Relaxed surfaces of Ca12GeHf5O24 (P-1)

Miller indices refer to the conventional cell with roughly a = 6.6 Å, b = 9.7 Å, c = 9.8 Å, alpha = 90.0°, beta = 89.5°, gamma = 60.4°. A slab's termination, or an adsorbate's site, needn't be the most stable one. Unless it was free, the lattice is the bulk crystal's, which may come from another functional.

A (110) slab (24 Ca, 2 Ge, 10 Hf and 48 O atoms), relaxed in r2SCAN with the first 32 atoms held:
84
Lattice="8.6335 0 0 -0.0694 9.76 0 0 0 27.2871" pbc="T T F"
Ca 2.521 6.73 11.212
Ca 6.828 8.121 11.21
Ca 6.365 1.793 11.792
Ca 2.039 3.184 11.79
O 4.047 1.974 11.974
O 8.325 3.042 11.987
O 1.454 0.521 12.481
O 5.746 4.51 12.493
Hf 3.555 0.086 12.598
Hf 7.817 4.968 12.561
O 1.258 5.392 12.66
O 5.573 9.396 12.76
O 7.289 6.856 13.15
O 2.948 7.955 13.169
Ca 4.974 6.786 13.35
Ca 0.611 8.113 13.355
Ca 0.145 1.835 13.932
Ca 4.477 3.169 13.945
O 2.154 3.078 14.128
O 6.422 1.816 14.174
O 3.986 0.55 14.633
O 8.167 4.508 14.605
Ge 5.964 0.102 14.712
Hf 1.612 4.982 14.712
O 3.692 5.457 14.82
O 7.873 9.415 14.791
O 1.07 6.886 15.297
O 5.436 8.149 15.25
Ca 7.381 6.795 15.48
Ca 3.08 8.13 15.492
Ca 2.614 1.852 16.07
Ca 6.884 3.178 16.075
Ca 1.309 1.957 7.601
Ca 5.652 2.867 7.62
O 3.398 2.93 7.669
O 7.677 1.783 7.787
O 0.921 4.394 8.224
O 5.431 0.517 8.418
O 4.96 5.256 8.393
O 0.519 9.481 8.427
Hf 2.88 4.788 8.5
Ge 7.244 0.189 8.623
O 2.486 6.75 8.761
Ca 0.154 6.879 8.845
O 6.847 8.16 8.782
Ca 4.488 7.986 8.88
Ca 3.93 1.699 9.682
Ca 8.207 3.246 9.677
O 1.606 1.974 9.842
O 5.893 3.042 9.859
Hf 1.137 0.04 10.388
O 7.64 0.535 10.403
O 3.285 4.509 10.422
Hf 5.435 4.977 10.384
O 7.463 5.42 10.49
O 3.119 9.358 10.521
O 4.876 6.887 10.942
O 0.532 7.91 10.963
O 0.261 2.026 16.316
O 4.552 3.093 16.338
O 6.275 0.601 16.673
O 1.954 4.541 16.773
O 6.117 5.468 16.83
O 1.762 9.43 16.827
Hf 8.295 0.149 16.862
Hf 3.985 4.975 16.899
O 3.544 6.94 17.429
O 7.82 7.961 17.44
Ca 1.206 6.667 17.618
Ca 5.505 8.276 17.606
Ca 4.95 1.978 18.406
Ca 0.642 3.167 18.389
O 2.608 1.957 18.494
O 6.921 3.187 18.474
Hf 6.548 5.153 18.745
Hf 2.174 9.758 18.746
O 0.152 0.416 18.869
O 4.464 4.716 18.894
O 8.515 5.457 18.988
O 4.155 9.466 18.97
O 6.057 6.967 19.631
O 1.734 7.943 19.636
Ca 3.805 6.954 19.697
Ca 8.106 7.96 19.701

A (110) slab (24 Ca, 2 Ge, 10 Hf and 48 O atoms), relaxed in r2SCAN:
84
Lattice="8.6335 0 0 -0.0694 9.76 0 0 0 27.2868" pbc="T T F"
O 3.95 1.997 7.644
Ca 6.194 1.972 7.64
Ca 1.87 2.987 7.596
O 8.239 2.964 7.695
O 1.514 0.52 8.335
O 5.805 4.424 8.339
O 1.205 5.26 8.368
Hf 7.758 4.817 8.518
Hf 3.495 0.225 8.591
O 5.561 9.527 8.56
O 7.37 6.78 8.725
O 3.063 8.015 8.748
Ca 0.706 8.012 8.811
Ca 5.048 6.883 8.859
Ca 0.131 1.705 9.674
Ca 4.44 3.275 9.703
O 2.129 3.076 9.844
O 6.404 1.832 9.945
Ge 6.107 0.047 10.378
O 8.159 4.522 10.432
Hf 1.684 5.029 10.363
O 3.82 0.577 10.479
O 3.714 5.489 10.516
O 7.89 9.368 10.489
O 1.098 6.927 10.906
O 5.45 8.136 10.912
Ca 7.408 6.841 11.133
Ca 3.09 8.115 11.17
Ca 2.567 1.918 11.829
Ca 6.869 3.157 11.825
O 0.257 1.999 11.986
O 4.557 3.123 12.012
O 6.31 0.538 12.391
O 1.969 4.59 12.462
Hf 8.378 0.117 12.584
Hf 4.047 5.009 12.595
O 6.121 5.458 12.657
O 1.774 9.44 12.682
O 3.537 6.941 13.136
O 7.831 7.962 13.135
Ca 1.193 6.761 13.322
Ca 5.504 8.177 13.333
Ca 5.019 1.838 13.954
Ca 0.697 3.255 13.965
O 2.692 2.054 14.152
O 6.986 3.075 14.151
O 0.116 0.575 14.604
O 4.403 4.558 14.63
Hf 2.215 0.138 14.702
Hf 6.476 5.006 14.692
O 8.554 5.426 14.825
O 4.213 9.478 14.896
O 5.966 6.893 15.275
O 1.633 8.016 15.301
Ca 3.654 6.859 15.462
Ca 7.956 8.098 15.458
Ca 7.434 1.901 16.117
Ca 3.115 3.174 16.154
O 5.073 1.879 16.375
O 0.791 3.089 16.38
O 2.634 0.647 16.798
O 6.81 4.526 16.771
O 6.703 9.439 16.808
Ge 4.486 0.209 16.908
Hf 0.206 4.986 16.924
O 2.365 5.493 16.855
O 4.12 8.184 17.342
O 8.394 6.939 17.442
Ca 6.083 6.741 17.583
Ca 1.759 8.311 17.613
Ca 5.476 3.132 18.428
Ca 1.184 2.004 18.476
O 7.46 2.001 18.539
O 3.154 3.235 18.562
Hf 7.098 0.03 18.696
O 4.963 0.488 18.727
Hf 2.765 5.199 18.768
O 0.685 4.756 18.919
O 4.718 5.592 18.948
O 0.376 9.496 18.952
O 2.284 7.051 19.592
Ca 4.329 8.044 19.647
O 6.574 8.018 19.643
Ca 0.02 7.028 19.69

A (010) slab (24 Ca, 2 Ge, 10 Hf and 48 O atoms), relaxed in r2SCAN with the first 43 atoms held:
84
Lattice="6.5597 0 0 -0.0902 9.7598 0 0 0 32.0065" pbc="T T F"
O 1.264 0.463 11.742
O 1.011 5.333 11.864
O 3.877 1.923 12.117
Ca 0.177 8.05 12.337
Hf 3.223 0.03 12.54
Ca 6.126 1.77 12.72
O 2.436 7.899 12.908
O 5.322 4.44 13.163
O 5.041 9.346 13.379
O 1.369 2.997 13.551
Ca 4.288 6.723 13.738
Hf 0.688 4.921 13.918
Ca 3.632 3.104 14.129
O -0.01 6.806 14.302
O 2.953 0.492 14.613
O 2.619 5.376 14.694
O 5.41 1.761 14.977
Ca 1.785 8.09 15.139
Ge 4.803 0.045 15.328
Ca 1.171 1.76 15.518
O 4.106 8.089 15.68
O 0.337 4.474 15.963
O 0.003 9.358 16.044
O 2.966 3.045 16.355
Ca 5.883 6.746 16.528
Hf 2.268 4.93 16.739
Ca 5.228 3.127 16.919
O 1.587 6.853 17.106
O 4.474 0.504 17.278
O 4.194 5.41 17.494
O 0.52 1.951 17.749
Ca 3.39 8.08 17.937
Hf 6.383 0.06 18.117
Ca 2.779 1.8 18.32
O 5.639 7.927 18.54
O 1.945 4.517 18.793
O 1.692 9.388 18.915
O 4.577 3.046 19.156
Ca 0.917 6.722 19.366
Hf 3.879 4.948 19.555
Ca 0.282 3.173 19.744
O 3.182 6.849 19.953
O 6.067 0.508 20.195
O 2.024 4.495 7.777
O 4.874 3.142 7.881
Ca 1.19 6.45 8.093
Ca 0.489 2.97 8.327
Hf 3.893 4.745 8.429
O 3.388 6.775 8.527
O 6.243 0.34 9.018
O 5.878 5.533 9.071
O 2.258 1.811 9.273
Ca 5.103 7.985 9.439
Ca 4.514 1.695 9.678
Hf 1.48 0.074 9.822
O 0.914 7.831 9.924
O 3.69 4.462 10.395
O 3.416 9.267 10.508
O 6.355 3.019 10.647
Ca 2.705 6.731 10.897
Hf 5.691 4.913 11.068
Ca 2.04 3.124 11.263
O 4.963 6.825 11.502
O 5.883 5.346 20.238
O 2.095 2.004 20.609
Ca 4.987 8.114 20.789
Hf 1.376 0.092 21.048
Ca 4.349 1.883 21.185
O 0.689 7.916 21.391
O 3.657 4.447 21.598
O 3.32 9.405 21.762
Hf 5.696 5.089 22.202
O 6.05 3.065 22.26
Ca 2.611 6.7 22.359
Ca 1.895 3.137 22.627
O 4.875 6.792 22.774
O 0.82 0.649 22.884
O 0.947 5.289 23
O 3.49 1.681 23.558
Ge 3.31 9.628 23.594
Ca 0.054 8.137 23.653
Ca 5.789 1.651 24.02
O 2.262 8.355 24.124
O 4.908 9.404 24.307

A (03-1) slab (48 Ca, 4 Ge, 20 Hf and 96 O atoms), relaxed in r2SCAN with the first 72 atoms held:
168
Lattice="6.5597 0 0 1.4863 30.4317 0 0 0 24.9746" pbc="T T F"
Ca 5.147 6.994 10.448
O 6.141 9.275 10.421
Ca 3.452 17.157 10.473
Ca 1.754 27.272 10.482
O 2.75 29.524 10.513
O 4.529 19.38 10.569
Ca 2.038 1.779 10.821
Ca 6.895 11.894 10.805
Ca 5.209 22.023 10.829
O 0.836 6.68 10.985
O 5.773 17.006 10.993
O 4.013 26.968 10.988
Hf 5.636 3.536 11.132
Hf 1.49 8.616 11.104
Hf 3.934 13.676 11.133
Ge 6.379 18.752 11.132
Hf 2.265 23.827 11.131
Hf 4.709 28.887 11.16
O 3.877 0.391 11.279
O 2.186 10.535 11.276
O 6.986 20.497 11.271
Ca 2.674 5.293 11.443
Ca 0.99 15.48 11.435
Ca 5.864 25.609 11.459
O 1.67 18.123 11.695
Ca 6.126 0.077 11.816
O 3.449 7.979 11.75
Ca 4.445 10.231 11.782
Ca 2.747 20.346 11.79
O 6.618 28.228 11.842
O 1.011 3.738 11.983
O 4.939 5.251 12.043
O 5.86 13.928 11.991
O 3.254 15.422 12.02
O 4.195 24.049 12.003
O 1.566 25.531 12.024
O 6.243 11.196 12.932
O 1.369 1.025 12.955
O 5.322 2.519 12.983
O 3.612 12.709 12.991
O 4.543 21.348 12.951
O 1.913 22.83 12.971
O 6.051 18.65 13.132
Ca 6.737 6.216 13.192
O 1.174 8.468 13.224
Ca 5.056 16.37 13.159
Ca 3.362 26.533 13.184
O 4.439 28.755 13.28
Ca 3.632 0.967 13.54
Ca 1.948 11.154 13.532
Ca 6.805 21.27 13.516
O 2.436 5.912 13.699
O 7.305 16.056 13.696
O 5.682 26.382 13.703
Hf 0.688 2.771 13.842
Hf 5.546 12.911 13.843
Hf 1.399 17.992 13.815
Hf 3.844 23.052 13.844
Ge 6.289 28.127 13.843
Hf 3.133 7.831 13.871
O 3.787 9.767 13.99
O 2.096 19.911 13.986
O 6.896 29.873 13.982
Ca 7.46 24.856 14.145
Ca 4.288 4.553 14.17
Ca 2.584 14.668 14.154
O 1.579 27.499 14.406
Ca 6.036 9.453 14.526
O 3.358 17.354 14.461
Ca 4.355 19.606 14.493
Ca 2.657 29.722 14.501
O 5.041 7.172 14.553
O 4.837 2.797 7.537
O 3.089 12.879 7.583
O 1.437 23.046 7.567
O 1.997 4.273 7.832
Ca 3.673 7.983 7.789
Ca 1.978 18.076 7.84
O 5.167 24.493 7.823
Ca 6.84 28.182 7.805
O 6.828 14.242 7.923
O 7.704 30.21 7.936
Ca 0.464 2.665 8.039
O 4.564 10.027 7.991
Ca 5.276 12.619 7.994
O 2.875 20.077 8.01
Ca 3.633 22.869 8.025
O 4.189 17.648 8.143
O 2.481 27.796 8.135
O 5.983 7.791 8.154
O 2.229 1.159 8.541
Hf 3.86 4.172 8.515
O 7.037 11.016 8.471
Hf 2.153 14.299 8.545
O 5.425 21.428 8.546
Hf 7.019 24.423 8.541
Ge 6.155 9.509 8.617
Hf 4.717 19.571 8.613
Hf 2.973 29.738 8.563
Ca 1.045 6.141 8.714
Ca 5.849 16.161 8.72
Ca 4.146 26.308 8.713
Ca 4.499 0.925 8.885
Ca 2.742 10.992 8.934
Ca 1.117 21.186 8.932
O 5.003 29 9.01
O 3.495 6.16 9.074
O 2.004 8.645 9.097
O 1.692 16.263 9.141
O 6.716 18.841 9.086
O 6.566 26.405 9.198
O 5.883 4.652 9.384
O 4.145 14.802 9.418
O 2.471 24.897 9.38
O 6.325 1.843 10.203
O 4.646 11.993 10.204
O 2.941 22.102 10.23
O 3.643 3.341 10.33
O 1.94 13.442 10.342
O 6.828 23.566 10.348
O 2.682 3.005 14.632
O 0.98 13.106 14.645
O 5.84 23.313 14.626
O 3.168 24.777 14.744
O 6.537 4.454 14.77
O 4.857 14.604 14.772
O 0.478 1.645 15.556
O 5.299 11.795 15.591
O 3.637 21.982 15.594
O 2.93 0.184 15.833
O 6.102 20.474 15.776
O 2.619 7.802 15.877
O 1.128 10.288 15.9
O 5.953 28.038 15.889
Ca 1.881 5.455 16.04
O 1.106 17.879 15.964
Ca 4.991 25.693 16.042
Ca 6.683 15.522 16.089
Ca 5.334 0.287 16.254
Ca 3.578 10.306 16.261
Ca 1.962 20.571 16.262
Hf 2.47 2.149 16.429
Ge 5.027 6.938 16.357
O 2.394 15.288 16.433
Hf 3.136 17.141 16.411
Hf 5.65 22.456 16.434
O 7.243 25.451 16.429
Hf 1.391 27.308 16.362
O 4.145 5.431 16.504
Hf 0.763 12.275 16.46
O 5.199 8.656 16.82
O 3.628 19.083 16.84
O 1.919 29.231 16.832
Ca 4.158 13.782 16.935
Ca 2.475 24.009 16.949
Ca 5.907 3.828 16.981
O 6.619 6.42 16.983
O 4.964 16.668 17.039
O 3.234 26.801 16.964
O 4.354 2.205 17.051
O 2.626 12.174 17.143
Ca 4.131 28.803 17.135
Ca 0.95 8.464 17.186
Ca 5.828 18.697 17.17
O 7.501 22.386 17.151
O 1.533 3.568 17.391
O 6.345 13.65 17.437
O 4.672 23.833 17.407

A (231) slab (48 Ca, 4 Ge, 20 Hf and 96 O atoms), relaxed in r2SCAN with the first 76 atoms held:
168
Lattice="13.0766 0 0 -0.6583 15.2664 0 0 0 24.9678" pbc="T T F"
O 6.923 4.446 10.276
O 11.034 9.548 10.281
O 1.061 3.897 10.421
Ca 8.837 1.009 10.467
Ca -0.068 6.095 10.468
O 5.167 9.011 10.516
Ca 4.063 11.212 10.459
O 9.25 14.031 10.561
Ca 2.61 1.667 10.804
Ca 6.765 6.717 10.819
Ca 10.878 11.827 10.824
O 11.331 4.559 10.98
O 2.39 9.646 10.981
O 6.625 14.566 10.993
Hf 5.859 2.826 11.136
Hf 12.413 2.823 11.096
Hf 9.997 7.898 11.121
Hf 1.061 12.995 11.129
Ge 7.599 12.995 11.129
Hf 3.444 7.901 11.161
O 0.389 1.078 11.276
O 4.525 6.165 11.277
O 8.573 11.424 11.264
Ca 9.091 4.007 11.438
Ca 4.32 14.163 11.433
Ca 0.17 9.057 11.453
O 10.689 1.713 11.741
O 5.948 11.959 11.696
Ca 2.848 4.629 11.789
O 1.719 6.827 11.836
Ca 7.019 9.715 11.79
Ca 11.134 14.778 11.798
O 4.822 1.176 11.976
O 7.634 2.249 12.036
O 8.933 6.278 11.981
O 11.758 7.363 12.018
O 0.031 11.346 12.011
O 2.842 12.459 12.022
O 2.476 2.629 12.932
O 6.61 7.686 12.946
O 10.771 12.781 12.95
O 5.288 3.702 12.992
O 9.421 8.799 12.956
O 0.519 13.866 12.987
O 7.733 13.317 13.132
Ca 7.262 0.25 13.179
O 12.498 3.165 13.227
Ca 11.394 5.366 13.17
Ca 2.433 10.429 13.178
O 3.504 8.185 13.272
Ca 1.019 0.871 13.529
Ca 5.132 5.981 13.535
Ca 9.282 11.088 13.515
O 9.721 3.801 13.691
O 0.879 8.72 13.704
O 4.927 13.98 13.69
Hf 4.251 2.052 13.832
Ge 1.853 7.149 13.839
Hf 8.391 7.149 13.839
Hf 6.008 12.244 13.807
Hf 12.531 12.247 13.846
Hf 10.774 2.055 13.871
O 11.856 0.319 13.988
O 2.827 5.578 13.975
O 7.062 10.498 13.987
Ca 11.651 8.318 14.144
Ca 2.687 13.427 14.149
Ca 7.5 3.211 14.164
O 0.202 6.113 14.407
O 9.05 0.981 14.547
Ca 1.273 3.87 14.5
Ca 5.389 8.932 14.509
O 4.285 11.133 14.452
Ca 9.52 14.049 14.5
O 3.187 0.432 14.692
O 11.495 10.597 14.687
O 5.789 3.879 7.531
O 9.931 8.971 7.515
O 0.945 14.168 7.583
Ca 10.487 1.532 7.795
O 8.725 5.132 7.803
Ca 1.638 6.643 7.811
O -0.266 10.314 7.849
Ca 5.71 11.774 7.826
O 4.469 0.195 7.877
O 6.72 9.814 7.913
Ca 4.186 2.4 7.976
O 2.645 4.678 8.039
Ca 8.47 7.342 8.028
Ca 12.496 12.555 8.03
O 10.83 14.835 7.994
O 8.756 0.08 8.098
O 4.005 10.304 8.143
O 0.025 4.99 8.16
O 1.836 2.109 8.452
Hf 7.488 3.737 8.497
O 6.187 6.962 8.547
Hf 11.606 8.871 8.495
O 10.259 12.025 8.539
Hf 2.642 13.998 8.534
Ge 1.226 3.744 8.618
Hf 5.21 8.702 8.561
Hf 9.265 13.75 8.608
Ca 10.789 4.712 8.715
Ca 1.794 9.966 8.698
Ca 5.91 15.022 8.71
Ca 0.342 0.356 8.897
Ca 4.628 5.333 8.94
Ca 8.679 10.418 8.886
O 3.363 7.577 8.998
O 12.125 2.448 9.081
O 0.354 7.94 9.109
O 7.439 12.66 9.101
O 4.464 13.113 9.142
O 9.266 2.865 9.169
O 6.586 1.905 9.43
O 10.707 6.998 9.36
O 1.76 12.147 9.382
O 4.106 3.337 10.202
O 8.24 8.454 10.204
O 12.369 13.504 10.225
O 2.133 14.699 10.337
O 7.319 5.445 14.631
O 10.16 6.64 14.743
O 6.004 1.541 14.765
O 1.212 11.691 14.764
O 3.525 2.973 15.538
O 7.692 7.997 15.586
O 11.822 13.147 15.608
O 0.844 2.013 15.799
O 4.988 7.031 15.826
O 11.062 2.43 15.887
O 2.013 7.485 15.867
O 9.098 12.205 15.859
O 6.089 12.567 15.97
Ca 4.824 14.811 16.028
Ca 9.768 4.522 16.071
Ca 0.773 9.727 16.082
Ca 12.398 0.166 16.253
Ge 8.885 1.135 16.349
Ca 3.542 5.123 16.258
Ca 7.658 10.179 16.27
Hf 6.81 6.147 16.434
Hf 0.187 6.395 16.36
O 12.27 8.12 16.429
Hf 4.242 11.442 16.407
O 3.265 13.182 16.421
Hf 2.622 1.141 16.47
O 8.274 2.769 16.516
Hf 10.922 11.274 16.473
O 5.447 9.84 16.825
O 9.427 15.154 16.808
O 7.466 0.2 16.929
O 1.354 4.798 16.87
Ca 10.033 7.589 16.938
Ca 0.982 12.803 16.94
Ca 5.924 2.479 16.991
O 11.699 5.31 16.974
O 5.641 4.683 17.091
Ca 3.742 8.371 17.142
O 9.718 9.83 17.119
O 2.732 10.33 17.055
Ca 12.7 3.346 17.172
Ca 7.814 13.502 17.156
O 0.727 15.012 17.165
O 4.322 0.999 17.437
O 8.507 5.977 17.385
O -0.479 11.173 17.453
